Relaxed structures: FrLi3S2

In FrLi3S2, a fraction x of the Li atoms was replaced by Ag. Every composition used one cell of 6 atoms with 3 of these sites, and the atoms and the lattice relaxed.

FrLi3S2 (P-3m1), relaxed in HSE06 (VASP):
{"group": "P-3m1", "cell": {"a": 5.915, "c": 6.74}, "sites": [["Fr", "1a", 0, 0, 0], ["Li", "3f", 0, 0.5, 0.5], ["S", "2d", "1/3", "2/3", 0.2889]]}

FrLi3S2 (P-3m1), relaxed in r2SCAN (VASP):
{"group": "P-3m1", "cell": {"a": 5.985, "c": 6.378}, "sites": [["Fr", "1a", 0, 0, 0], ["Li", "3f", 0, 0.5, 0.5], ["S", "2d", "1/3", "2/3", 0.2801]]}

FrLi3S2 (P-3m1), relaxed in rSCAN (VASP):
{"group": "P-3m1", "cell": {"a": 5.954, "c": 6.617}, "sites": [["Fr", "1a", 0, 0, 0], ["Li", "3f", 0, 0.5, 0.5], ["S", "2d", "1/3", "2/3", 0.2854]]}

FrLi2AgS2 (C2/m), relaxed in PBEsol (VASP):
{"group": "C2/m", "cell": {"a": 9.84, "b": 5.827, "c": 6.589, "beta": 90.03}, "sites": [["Ag", "2d", 0, 0.5, 0.5], ["Fr", "2a", 0, 0, 0], ["Li", "4f", 0.25, 0.25, 0.5], ["S", "4i", 0.1736, 0.5, 0.2629]]}

FrLi2AgS2 (C2/m), relaxed in r2SCAN (VASP):
{"group": "C2/m", "cell": {"a": 10.04, "b": 5.897, "c": 6.645, "beta": 90.35}, "sites": [["Ag", "2d", 0, 0.5, 0.5], ["Fr", "2a", 0, 0, 0], ["Li", "4f", 0.25, 0.25, 0.5], ["S", "4i", 0.1747, 0.5, 0.2689]]}

FrLi2AgS2 (C2/m), relaxed in rSCAN (VASP):
{"group": "C2/m", "cell": {"a": 10.019, "b": 5.916, "c": 6.71, "beta": 90.25}, "sites": [["Ag", "2d", 0, 0.5, 0.5], ["Fr", "2a", 0, 0, 0], ["Li", "4f", 0.25, 0.25, 0.5], ["S", "4i", 0.1748, 0.5, 0.2706]]}

FrLiAg2S2 (C2/m), relaxed in PBEsol (VASP):
{"group": "C2/m", "cell": {"a": 9.861, "b": 5.832, "c": 6.498, "beta": 91.02}, "sites": [["Ag", "4f", 0.25, 0.25, 0.5], ["Fr", "2a", 0, 0, 0], ["Li", "2d", 0, 0.5, 0.5], ["S", "4i", 0.1623, 0.5, 0.25]]}

FrLiAg2S2 (C2/m), relaxed in r2SCAN (VASP):
{"group": "C2/m", "cell": {"a": 9.989, "b": 5.933, "c": 6.566, "beta": 90.61}, "sites": [["Ag", "4f", 0.25, 0.25, 0.5], ["Fr", "2a", 0, 0, 0], ["Li", "2d", 0, 0.5, 0.5], ["S", "4i", 0.1606, 0.5, 0.2545]]}

FrAg3S2 (P-3m1), relaxed in HSE06 (VASP):
{"group": "P-3m1", "cell": {"a": 6.027, "c": 6.572}, "sites": [["Ag", "3f", 0, 0.5, 0.5], ["Fr", "1a", 0, 0, 0], ["S", "2d", "1/3", "2/3", 0.2531]]}
